Relaxed structures from a DFT study of these cases:
- a Ga dangling bond (backed by three N) with added F near the interface of Al2SiO5 on GaN(0001)
- a Ga dangling bond (backed by three N) near the interface of Al2SiO5 on GaN(0001)

They can include metastable forms and reference structures, such as a clean host or a free molecule. Learned potentials proposed many of the starting structures, and made any amorphous part.

A periodic cell (Al30FGa75H3N75O76Si15, charge +1, net moment 1 μB), relaxed in r2SCAN:
275
Lattice="11.4785 0 0 -0.4415 11.47 0 0.5053 -0.5656 23.5528" pbc="T T T"
N 3.607 0.924 0.045
N 7.267 8.585 0.015
N 1.029 10.137 0.038
N 0.483 1.666 0.054
N 2.707 3.958 0.099
N 8.087 5.543 0.057
N 10.315 7.841 0.054
N 9.411 10.868 0.07
N 4.968 6.276 0.357
Ga 8.495 0.731 0.491
Ga 5.411 1.469 0.501
Ga 7.58 3.72 0.544
Ga 10.705 3.005 0.65
Ga 9.897 6.001 0.619
Ga 3.6 7.592 0.582
Ga 5.907 9.842 0.575
Ga 2.834 10.579 0.623
Ga 2.252 2.184 0.705
Ga 4.487 4.439 0.674
Ga 1.441 5.298 0.652
Ga 6.779 6.839 0.66
Ga 0.604 8.34 0.671
Ga 8.965 9.082 0.714
Ga -0.307 11.382 0.717
N 8.492 0.69 2.475
N 5.418 1.437 2.484
N 7.612 3.742 2.515
N 5.875 9.878 2.532
N 2.304 2.191 2.626
N 10.706 2.983 2.593
N 4.515 4.484 2.618
N 1.444 5.299 2.596
N 9.839 6.041 2.569
N 6.752 6.813 2.607
N 3.627 7.577 2.563
N 0.577 8.337 2.598
N 8.964 9.1 2.629
N 2.776 10.62 2.571
N -0.327 11.378 2.634
Ga 6.74 0.188 3.179
Ga 3.662 0.93 3.212
Ga 8.927 2.47 3.178
Ga 5.858 3.216 3.187
Ga 2.748 3.991 3.234
Ga 11.155 4.769 3.225
Ga 8.067 5.517 3.202
Ga 4.963 6.291 3.195
Ga 10.287 7.819 3.242
Ga 7.182 8.599 3.229
Ga 4.105 9.354 3.202
Ga 9.369 10.898 3.228
Ga 0.539 1.699 3.26
Ga 1.891 7.065 3.258
Ga 1.019 10.119 3.252
N 6.735 0.184 5.138
N 8.935 2.467 5.133
N 5.848 3.231 5.138
N 4.958 6.297 5.146
N 3.643 0.935 5.165
N 0.547 1.697 5.202
N 2.747 3.992 5.179
N 11.152 4.765 5.167
N 8.059 5.527 5.153
N 1.879 7.068 5.194
N 10.277 7.834 5.186
N 7.171 8.598 5.173
N 4.087 9.358 5.157
N 1 10.125 5.195
N 9.376 10.89 5.174
Ga 11.583 -0.087 5.84
Ga 8.496 0.694 5.801
Ga 5.405 1.456 5.789
Ga 2.319 2.209 5.826
Ga 10.697 2.982 5.795
Ga 7.611 3.739 5.78
Ga 4.521 4.513 5.783
Ga 1.438 5.278 5.815
Ga 9.828 6.041 5.791
Ga 6.72 6.804 5.784
Ga 3.654 7.574 5.814
Ga 0.565 8.348 5.841
Ga 8.936 9.104 5.815
Ga 5.843 9.872 5.806
Ga 2.766 10.624 5.834
N 5.388 1.466 7.731
N 10.702 2.983 7.742
N 7.607 3.742 7.729
N 4.507 4.519 7.732
N 9.834 6.047 7.731
N 6.707 6.806 7.733
N 11.57 -0.092 7.806
N 8.504 0.694 7.75
N 2.309 2.208 7.787
N 1.437 5.285 7.756
N 3.647 7.573 7.755
N 0.57 8.365 7.792
N 8.93 9.098 7.775
N 5.829 9.875 7.757
N 2.751 10.62 7.795
Ga 8.054 5.542 8.325
Ga 6.721 0.204 8.354
Ga 3.646 0.929 8.416
Ga 0.527 1.704 8.401
Ga 8.941 2.483 8.381
Ga 5.826 3.254 8.367
Ga 2.755 4.011 8.397
Ga 11.153 4.765 8.369
Ga 4.944 6.288 8.412
Ga 1.891 7.067 8.406
Ga 10.283 7.826 8.374
Ga 7.145 8.584 8.378
Ga 4.071 9.336 8.445
Ga 9.353 10.879 8.431
Ga 0.995 10.143 8.486
N 8.068 5.562 10.248
N 6.714 0.235 10.271
N 8.949 2.5 10.336
N 5.813 3.273 10.308
N 11.159 4.765 10.313
N 1.886 7.07 10.338
N 10.305 7.826 10.324
N 7.127 8.577 10.338
N 3.64 0.925 10.38
N 0.502 1.697 10.361
N 2.735 4.013 10.362
N 4.93 6.273 10.366
N 4.066 9.31 10.397
N 9.307 10.86 10.435
N 0.978 10.176 10.5
Ga 5.404 1.476 10.94
Ga 2.288 2.212 10.887
Ga 7.594 3.802 10.858
Ga 9.822 6.045 10.882
Ga 6.706 6.775 10.924
Ga 8.902 9.024 10.903
Ga 5.83 9.907 10.928
Ga 8.432 0.732 10.974
Ga 10.698 3.013 10.981
Ga 4.498 4.516 11.039
Ga 1.427 5.308 10.959
Ga 0.583 8.335 10.98
Ga 11.495 -0.056 11.06
Ga 3.633 7.532 11.127
Ga 2.813 10.611 11.122
F 8.987 8.33 12.603
O 5.95 10.429 12.625
O 2.242 2.067 12.749
O 7.545 3.832 12.702
O 9.774 5.627 12.705
O 6.791 6.369 12.697
O 8.355 1.119 12.827
O 5.45 1.823 12.798
O 1.155 5.475 12.844
O 0.914 8.204 12.802
O 11.083 0.366 12.899
O 11.114 3.141 12.88
O 4.147 4.171 12.892
O 3.529 7.098 12.903
O 3.28 10.516 12.894
Al 7.105 2.268 13.411
Al 0.619 1.76 13.509
Al 11.134 4.813 13.481
Al 8.173 5.422 13.517
Al 3.869 2.248 13.591
Al 2.096 6.69 13.782
Al 9.499 0.205 13.882
O 8.115 10.147 13.957
Si 6.438 10.106 14.093
Si 0.528 8.861 14.24
Al 6.339 7.028 14.304
Si 4.229 4.784 14.419
Si 2.86 10.836 14.397
O 1.328 10.244 14.464
O 5.946 8.653 14.566
O 10.495 8.973 14.613
O 3.479 0.936 14.705
O 8.101 6.97 14.651
Al 8.803 8.613 14.691
O 8.73 4.427 14.866
O 5.483 5.628 14.876
O 2.865 5.487 15.044
O 7.112 2.341 15.087
O 4.074 3.269 15.11
O 1.126 7.559 15.117
O 6.466 -0.299 15.203
O 0.777 1.66 15.175
O 11.182 5.22 15.249
O 9.708 0.758 15.468
O 3.53 10.28 15.847
Si 9.753 4.717 16
O 8.457 9.168 16.316
Al 11.526 6.748 16.443
Al 0.995 0.775 16.577
Al 3.558 2.337 16.649
Si 6.654 2.409 16.571
Al 5.563 -0.356 16.661
O 5.275 1.51 16.849
O 10.071 3.339 16.842
O 1.698 3.472 16.874
Al 2.688 4.994 16.873
O 9.694 6.08 16.925
O 0.699 10.531 16.898
Al 9.452 1.345 17.017
O 6.545 3.879 17.173
O 2.632 0.94 17.293
O 1.419 6.147 17.414
Al 2.594 10.609 17.384
O 3.846 6.577 17.475
O 6.725 6.792 17.519
O 11.1 8.107 17.473
O 7.752 1.644 17.584
Al 11.676 3.221 17.673
O 3.902 3.831 17.696
Si 8.119 9.682 17.756
O 6.513 10.184 17.828
O 11.274 1.378 17.891
Si 0.344 9.389 18.014
O 9.381 -0.324 18.148
Al 8.429 6.746 18.119
Si 5.296 6.878 18.208
O 1.99 9.02 18.193
O 4.152 10.775 18.216
Al 2.42 7.289 18.383
Al 5.449 4.004 18.49
O 8.41 8.429 18.765
O 11.323 4.174 19.087
O 4.91 8.187 19.084
Al 5.329 9.881 19.119
Al 10.702 0.13 19.252
O 8.788 5.347 19.258
O 5.359 5.596 19.298
O 11.217 10.182 19.253
Al 7.553 1.906 19.448
O 9.207 2.609 19.444
Si 9.79 4.161 19.633
O 6.136 2.921 19.675
O 2.23 6.931 20.018
O 7.415 0.314 20.193
O 10.675 0.928 20.895
O 5.478 9.997 20.931
Al 5.606 6.009 20.994
O 1.758 -0.358 21.302
O 1.422 2.578 21.314
O 10.189 3.893 21.264
O 2.419 4.708 21.319
O 9.467 7.243 21.284
O 6.395 7.521 21.261
O 2.996 9.105 21.349
O 7.7 2.421 21.377
O 0.309 8.634 21.437
O 8.133 9.793 21.351
Si 6.876 10.778 21.449
Al 9.456 2.223 21.518
O 4.584 2.412 21.457
O 0.44 6.056 21.478
Si 2.433 6.338 21.496
Si 6.138 2.986 21.585
Al 0.517 4.233 21.586
O 4.107 6.705 21.588
Al 4.639 8.499 21.626
Al 0.823 0.996 21.745
O 6.192 4.603 21.705
Al 8 8.089 21.662
Al 3.077 3.159 21.806
Si 1.566 9.614 21.814
Si 10.947 7.313 21.856
H 4.063 0.383 22.578
H 8.592 5.014 22.59
H 9.911 10.228 22.603
N 7.218 -0.36 23.23
N 9.487 1.942 23.417
N 2.343 6.531 23.386
N 6.299 2.686 23.465
N 11.719 4.178 23.517
N 4.671 8.768 23.519

A periodic cell (Al30FGa75H3N75O76Si15, charge +2), relaxed in r2SCAN:
275
Lattice="11.4785 0 0 -0.4415 11.47 0 0.5053 -0.5656 23.5528" pbc="T T T"
N 3.608 0.922 0.043
N 7.267 8.582 0.016
N 1.03 10.136 0.036
N 0.484 1.665 0.053
N 2.707 3.957 0.102
N 8.086 5.542 0.06
N 10.318 7.84 0.053
N 9.412 10.866 0.069
N 4.971 6.264 0.344
Ga 8.498 0.73 0.488
Ga 5.412 1.465 0.497
Ga 7.585 3.717 0.541
Ga 10.706 3.004 0.646
Ga 1.439 5.296 0.648
Ga 9.899 6.001 0.614
Ga 3.609 7.582 0.561
Ga 5.909 9.844 0.567
Ga 2.834 10.575 0.617
Ga 2.252 2.179 0.701
Ga 4.485 4.441 0.669
Ga 6.771 6.835 0.65
Ga 0.606 8.34 0.668
Ga 8.968 9.081 0.71
Ga -0.306 11.381 0.713
N 8.495 0.689 2.473
N 5.419 1.436 2.482
N 7.615 3.74 2.514
N 5.878 9.878 2.529
N 2.306 2.188 2.624
N 10.708 2.982 2.592
N 4.517 4.485 2.623
N 1.444 5.296 2.595
N 9.841 6.04 2.567
N 6.749 6.811 2.61
N 3.637 7.57 2.563
N 0.58 8.335 2.597
N 8.966 9.098 2.627
N 2.778 10.617 2.568
N -0.325 11.375 2.632
Ga 6.744 0.188 3.174
Ga 3.664 0.927 3.208
Ga 8.931 2.466 3.175
Ga 5.864 3.209 3.181
Ga 2.743 3.986 3.23
Ga 11.155 4.766 3.222
Ga 8.073 5.512 3.196
Ga 4.966 6.289 3.2
Ga 1.889 7.061 3.25
Ga 10.289 7.818 3.238
Ga 7.186 8.605 3.223
Ga 4.11 9.358 3.194
Ga 1.021 10.117 3.249
Ga 9.372 10.898 3.224
Ga 0.54 1.696 3.256
N 6.735 0.183 5.134
N 8.935 2.467 5.131
N 5.847 3.231 5.134
N 8.059 5.529 5.148
N 4.96 6.295 5.149
N 3.643 0.933 5.162
N 0.547 1.697 5.199
N 2.75 3.991 5.176
N 11.153 4.765 5.165
N 1.883 7.067 5.19
N 10.279 7.834 5.184
N 7.172 8.597 5.169
N 4.088 9.354 5.152
N 1 10.125 5.192
N 9.376 10.891 5.172
Ga 11.583 -0.087 5.839
Ga 8.497 0.694 5.798
Ga 5.403 1.453 5.786
Ga 2.318 2.206 5.824
Ga 10.697 2.981 5.794
Ga 7.611 3.739 5.777
Ga 4.521 4.511 5.785
Ga 1.438 5.277 5.811
Ga 9.83 6.043 5.788
Ga 6.721 6.804 5.785
Ga 3.655 7.574 5.814
Ga 0.566 8.348 5.838
Ga 8.939 9.105 5.812
Ga 5.843 9.872 5.801
Ga 2.765 10.623 5.831
N 8.504 0.694 7.748
N 5.388 1.467 7.728
N 10.702 2.984 7.739
N 7.606 3.743 7.725
N 4.506 4.518 7.732
N 9.834 6.047 7.728
N 6.707 6.806 7.732
N 11.57 -0.093 7.803
N 2.309 2.207 7.785
N 1.438 5.285 7.752
N 3.647 7.572 7.754
N 0.571 8.364 7.788
N 8.93 9.098 7.771
N 5.829 9.874 7.752
N 2.752 10.62 7.792
Ga 8.055 5.542 8.327
Ga 6.723 0.204 8.352
Ga 3.647 0.929 8.417
Ga 0.527 1.703 8.401
Ga 8.942 2.483 8.381
Ga 5.827 3.253 8.369
Ga 2.754 4.009 8.4
Ga 11.153 4.764 8.37
Ga 4.945 6.286 8.415
Ga 1.892 7.066 8.408
Ga 10.284 7.825 8.374
Ga 7.147 8.585 8.378
Ga 4.072 9.335 8.445
Ga 9.355 10.879 8.431
Ga 0.996 10.142 8.487
N 8.067 5.563 10.247
N 6.712 0.237 10.268
N 8.947 2.501 10.334
N 5.811 3.274 10.308
N 11.158 4.767 10.311
N 1.885 7.069 10.337
N 10.304 7.827 10.322
N 7.126 8.578 10.335
N 3.639 0.925 10.379
N 0.5 1.698 10.359
N 2.734 4.013 10.362
N 4.93 6.272 10.367
N 4.065 9.31 10.395
N 9.306 10.861 10.432
N 0.978 10.177 10.498
Ga 5.401 1.475 10.943
Ga 2.285 2.213 10.889
Ga 7.593 3.804 10.863
Ga 9.822 6.048 10.887
Ga 6.705 6.777 10.928
Ga 8.901 9.027 10.905
Ga 5.828 9.907 10.929
Ga 8.431 0.734 10.976
Ga 10.697 3.014 10.984
Ga 4.495 4.516 11.047
Ga 1.424 5.309 10.965
Ga 0.582 8.336 10.982
Ga 11.494 -0.054 11.062
Ga 3.629 7.533 11.131
Ga 2.81 10.611 11.126
F 8.977 8.329 12.6
O 5.955 10.431 12.624
O 2.239 2.068 12.749
O 7.542 3.832 12.703
O 9.772 5.626 12.705
O 6.791 6.37 12.699
O 8.353 1.119 12.826
O 5.448 1.822 12.798
O 1.153 5.473 12.846
O 0.911 8.202 12.8
O 11.082 0.367 12.897
O 11.112 3.141 12.878
O 4.145 4.169 12.896
O 3.526 7.096 12.902
O 3.287 10.506 12.893
Al 7.103 2.268 13.415
Al 0.617 1.761 13.508
Al 11.131 4.813 13.486
Al 8.172 5.42 13.522
Al 3.866 2.247 13.595
Al 2.096 6.686 13.788
Al 9.5 0.205 13.882
O 8.112 10.149 13.961
Si 6.435 10.107 14.097
Si 0.525 8.86 14.238
Al 6.335 7.028 14.308
Si 4.229 4.781 14.425
Si 2.86 10.831 14.397
O 1.328 10.243 14.457
O 5.941 8.654 14.563
O 10.491 8.978 14.606
O 3.472 0.931 14.699
O 8.098 6.971 14.652
Al 8.802 8.614 14.694
O 8.734 4.425 14.867
O 5.486 5.623 14.877
O 2.867 5.487 15.048
O 7.113 2.342 15.09
O 4.072 3.266 15.114
O 1.122 7.558 15.115
O 6.461 -0.296 15.203
O 0.764 1.66 15.178
O 11.183 5.218 15.253
O 9.712 0.763 15.467
O 3.529 10.278 15.847
Si 9.753 4.716 16.005
O 8.453 9.17 16.317
Al 11.525 6.748 16.445
Al 0.995 0.778 16.582
Si 6.654 2.412 16.574
Al 5.559 -0.353 16.662
Al 3.557 2.343 16.663
O 5.274 1.513 16.854
O 10.071 3.34 16.851
O 1.7 3.47 16.879
Al 2.687 4.996 16.878
O 9.691 6.08 16.927
O 0.697 10.533 16.896
Al 9.456 1.351 17.02
O 6.547 3.881 17.178
O 2.632 0.941 17.292
O 1.418 6.148 17.417
Al 2.591 10.609 17.383
O 3.847 6.58 17.482
O 6.722 6.795 17.525
O 11.097 8.11 17.469
O 7.754 1.648 17.586
Al 11.678 3.224 17.683
O 3.902 3.837 17.703
Si 8.117 9.686 17.759
O 6.511 10.188 17.831
O 11.274 1.381 17.894
Si 0.341 9.391 18.011
O 9.38 -0.321 18.146
Al 8.428 6.748 18.121
Si 5.295 6.882 18.217
O 1.987 9.021 18.192
O 4.149 10.776 18.215
Al 2.418 7.293 18.382
Al 5.451 4.012 18.494
O 8.41 8.432 18.766
O 11.325 4.175 19.099
O 4.909 8.188 19.099
Al 5.325 9.884 19.119
Al 10.702 0.128 19.253
O 8.786 5.351 19.262
O 5.361 5.6 19.309
O 11.216 10.182 19.252
Al 7.555 1.909 19.445
O 9.205 2.613 19.456
Si 9.789 4.167 19.639
O 6.142 2.934 19.687
O 2.232 6.935 20.019
O 7.427 0.323 20.199
O 10.674 0.928 20.896
O 5.481 10.004 20.93
Al 5.599 6.016 21.005
O 1.758 -0.356 21.301
O 1.422 2.577 21.315
O 10.186 3.899 21.271
O 2.421 4.706 21.319
O 9.469 7.238 21.285
O 6.393 7.524 21.268
O 2.998 9.112 21.347
O 7.697 2.423 21.391
O 0.311 8.634 21.435
O 8.136 9.792 21.354
Si 6.88 10.78 21.448
Al 9.456 2.224 21.514
O 4.584 2.41 21.461
O 0.45 6.058 21.481
Si 2.423 6.336 21.497
Si 6.136 2.98 21.585
Al 0.516 4.231 21.578
O 4.099 6.71 21.59
Al 4.639 8.505 21.617
Al 0.821 0.995 21.742
O 6.19 4.604 21.715
Al 8.003 8.088 21.657
Al 3.075 3.157 21.805
Si 1.567 9.617 21.81
Si 10.95 7.314 21.854
H 4.063 0.379 22.575
H 8.592 5.014 22.593
H 9.912 10.228 22.602
N 7.221 -0.361 23.231
N 9.488 1.941 23.417
N 2.345 6.527 23.391
N 6.299 2.689 23.473
N 11.719 4.177 23.514
N 4.673 8.764 23.518

A periodic cell (Al30FGa75H3N75O76Si15), relaxed in r2SCAN:
275
Lattice="11.4785 0 0 -0.4415 11.47 0 0.5053 -0.5656 23.5528" pbc="T T T"
N 3.582 0.925 0.028
N 0.992 10.135 0.043
N 0.458 1.668 0.06
N 2.687 3.965 0.077
N 8.063 5.555 0.081
N 10.275 7.848 0.059
N 7.233 8.605 0.05
N 9.377 10.872 0.079
Ga 8.454 0.725 0.5
Ga 5.38 1.494 0.492
Ga 3.629 7.538 0.523
Ga 10.679 3.012 0.64
Ga 7.561 3.736 0.552
Ga 4.496 4.518 0.577
Ga 1.404 5.297 0.613
Ga 9.87 6.003 0.599
Ga 6.684 6.826 0.624
Ga 5.842 9.834 0.558
Ga 2.816 10.554 0.587
Ga 2.237 2.195 0.682
Ga 0.581 8.329 0.651
Ga 8.933 9.081 0.723
Ga -0.334 11.381 0.715
N 8.467 0.688 2.483
N 5.394 1.445 2.477
N 7.592 3.741 2.519
N 3.612 7.563 2.528
N 5.843 9.882 2.528
N 2.288 2.193 2.609
N 10.685 2.982 2.59
N 4.504 4.5 2.551
N 1.421 5.296 2.572
N 9.821 6.04 2.564
N 6.716 6.811 2.583
N 0.557 8.333 2.587
N 8.943 9.101 2.641
N 2.755 10.618 2.553
N -0.349 11.38 2.635
Ga 6.711 0.187 3.169
Ga 3.64 0.926 3.191
Ga 0.524 1.704 3.244
Ga 8.906 2.469 3.171
Ga 5.826 3.229 3.16
Ga 2.744 3.999 3.188
Ga 11.139 4.77 3.208
Ga 8.041 5.528 3.178
Ga 4.939 6.29 3.169
Ga 1.881 7.061 3.225
Ga 10.27 7.815 3.228
Ga 7.151 8.594 3.202
Ga 4.076 9.339 3.173
Ga 1.001 10.116 3.231
Ga 9.347 10.899 3.223
N 6.718 0.183 5.136
N 8.922 2.465 5.132
N 5.83 3.231 5.122
N 8.043 5.526 5.14
N 4.944 6.292 5.132
N 4.072 9.351 5.141
N 3.629 0.933 5.153
N 0.537 1.698 5.194
N 2.74 3.991 5.151
N 11.143 4.761 5.157
N 1.867 7.063 5.175
N 10.264 7.831 5.179
N 7.154 8.594 5.159
N 0.987 10.123 5.182
N 9.362 10.892 5.172
Ga 11.571 -0.086 5.824
Ga 8.481 0.692 5.794
Ga 5.389 1.456 5.777
Ga 2.31 2.212 5.809
Ga 10.686 2.98 5.784
Ga 7.594 3.738 5.763
Ga 4.507 4.511 5.768
Ga 1.431 5.273 5.792
Ga 9.814 6.035 5.771
Ga 6.705 6.801 5.768
Ga 3.641 7.568 5.794
Ga 0.555 8.342 5.819
Ga 8.919 9.102 5.792
Ga 5.828 9.866 5.789
Ga 2.756 10.62 5.812
N 5.38 1.461 7.728
N 10.697 2.981 7.737
N 7.598 3.733 7.719
N 4.501 4.512 7.724
N 1.436 5.277 7.742
N 9.828 6.034 7.715
N 6.702 6.801 7.725
N 3.643 7.564 7.743
N 5.827 9.866 7.749
N 11.562 -0.09 7.793
N 8.499 0.69 7.75
N 2.306 2.206 7.784
N 0.563 8.359 7.776
N 8.921 9.099 7.756
N 2.75 10.616 7.778
Ga 6.715 0.197 8.343
Ga 8.048 5.533 8.309
Ga 10.268 7.819 8.339
Ga 3.639 0.921 8.411
Ga 0.522 1.702 8.394
Ga 8.937 2.481 8.374
Ga 5.819 3.249 8.362
Ga 2.753 4.009 8.397
Ga 11.154 4.762 8.359
Ga 4.94 6.279 8.402
Ga 1.887 7.06 8.389
Ga 7.148 8.578 8.371
Ga 4.068 9.328 8.425
Ga 9.351 10.873 8.423
Ga 0.991 10.145 8.457
N 8.069 5.546 10.233
N 6.713 0.223 10.265
N 8.954 2.493 10.336
N 5.813 3.264 10.31
N 11.172 4.764 10.31
N 1.884 7.068 10.326
N 10.282 7.814 10.278
N 7.146 8.565 10.343
N 3.636 0.908 10.387
N 0.502 1.698 10.359
N 2.743 4.013 10.371
N 4.933 6.258 10.361
N 4.076 9.299 10.379
N 9.315 10.853 10.439
N 0.979 10.183 10.459
Ga 5.403 1.464 10.929
Ga 2.289 2.21 10.886
Ga 7.598 3.793 10.856
Ga 9.824 6.038 10.861
Ga 6.71 6.76 10.91
Ga 0.556 8.341 10.91
Ga 8.919 9.015 10.919
Ga 5.837 9.891 10.917
Ga 8.434 0.722 10.962
Ga 10.705 3.016 10.988
Ga 1.433 5.313 10.973
Ga 11.506 -0.056 11.06
Ga 4.503 4.505 11.061
Ga 3.631 7.527 11.11
Ga 2.807 10.579 11.117
O 6.036 10.37 12.618
O 2.242 2.085 12.746
O 7.548 3.821 12.703
O 9.784 5.629 12.681
O 6.832 6.378 12.685
O 0.696 8.269 12.707
F 9.188 8.388 12.654
O 8.35 1.108 12.82
O 5.455 1.781 12.793
O 11.105 0.378 12.914
O 11.127 3.16 12.888
O 4.188 4.135 12.936
O 1.206 5.458 12.878
O 3.567 7.075 12.88
O 3.247 10.319 12.887
Al 7.1 2.253 13.408
Al 0.633 1.785 13.534
Al 11.14 4.842 13.497
Al 8.198 5.394 13.525
Al 3.867 2.169 13.604
Al 9.511 0.237 13.874
Al 2.288 6.504 13.866
O 8.22 10.12 13.969
Si 6.522 10.077 14.093
Si 0.595 8.714 14.219
Al 6.37 7.008 14.3
Si 2.83 10.718 14.382
Si 4.357 4.663 14.486
O 1.269 10.16 14.479
O 3.437 0.815 14.606
O 6.009 8.638 14.588
O 8.118 6.938 14.652
Al 8.9 8.535 14.709
O 8.849 4.415 14.85
O 5.609 5.544 14.87
O 10.653 8.362 14.903
O 1.422 7.533 15.042
O 7.112 2.408 15.076
O 4.146 3.152 15.141
O 3.022 5.402 15.133
O 6.527 -0.29 15.157
O 0.828 1.743 15.204
O 11.216 5.319 15.245
O 9.748 0.823 15.44
O 3.554 10.239 15.839
Si 9.806 4.795 16.028
Al 11.523 6.926 16.312
O 8.583 9.218 16.284
Al 5.647 -0.396 16.636
Al 1.105 0.883 16.616
Si 6.712 2.437 16.58
Al 3.703 2.396 16.791
O 5.355 1.506 16.854
O 10.146 3.44 16.907
O 9.671 6.16 16.925
O 0.772 10.627 16.924
Al 9.528 1.362 17.012
O 1.767 3.524 17.046
Al 2.754 5.058 16.996
O 6.639 3.892 17.221
O 2.743 0.996 17.314
O 1.417 6.22 17.34
Al 2.685 10.644 17.397
O 7.817 1.615 17.528
O 11.212 8.166 17.53
O 4.041 3.907 17.732
O 3.853 6.623 17.713
O 6.676 6.777 17.719
Si 8.17 9.687 17.719
O 6.555 10.135 17.719
Al 11.714 3.294 17.782
O 11.315 1.428 17.908
Si 0.417 9.476 18.037
O 9.417 -0.298 18.148
Al 8.415 6.739 18.179
O 2.054 9.101 18.232
O 4.248 10.809 18.201
Al 2.333 7.336 18.413
Si 5.294 6.907 18.524
Al 5.59 4.103 18.59
O 8.461 8.453 18.735
O 8.809 5.319 19.249
Al 5.485 10.066 19.199
Al 10.732 0.168 19.255
O 11.323 4.111 19.277
O 4.989 8.317 19.286
O 11.271 10.251 19.271
Al 7.539 1.729 19.384
O 9.158 2.552 19.462
O 6.196 2.815 19.629
O 5.375 5.592 19.553
Si 9.726 4.107 19.691
O 7.136 0.064 19.942
O 2.052 6.958 20.03
O 10.661 0.91 20.913
O 5.356 10.038 21.07
O 1.759 -0.36 21.324
O 7.643 1.959 21.345
O 1.405 2.563 21.293
O 10.057 3.837 21.325
O 2.32 4.725 21.287
O 9.383 7.301 21.292
O 6.351 7.493 21.35
O 8.045 9.842 21.344
O 4.599 2.608 21.408
O 2.922 9.041 21.357
Si 6.227 2.93 21.512
Al 0.439 4.233 21.51
O 6.688 4.473 21.494
Al 5.659 5.873 21.5
O 0.28 6.032 21.466
Si 2.407 6.355 21.475
O 4.042 6.684 21.491
Al 4.606 8.443 21.502
O 0.227 8.656 21.454
Si 6.766 10.8 21.472
Al 9.414 2.147 21.55
Al 7.926 8.129 21.706
Al 0.819 0.991 21.757
Al 3.036 3.205 21.782
Si 1.519 9.596 21.818
Si 10.868 7.321 21.853
H 4.035 0.358 22.56
H 8.531 4.997 22.613
H 9.886 10.228 22.612
N 7.179 -0.343 23.25
N 9.454 1.934 23.44
N 6.304 2.693 23.418
N 2.308 6.523 23.36
N 11.683 4.17 23.489
N 5.466 5.716 23.525
N 4.627 8.741 23.484
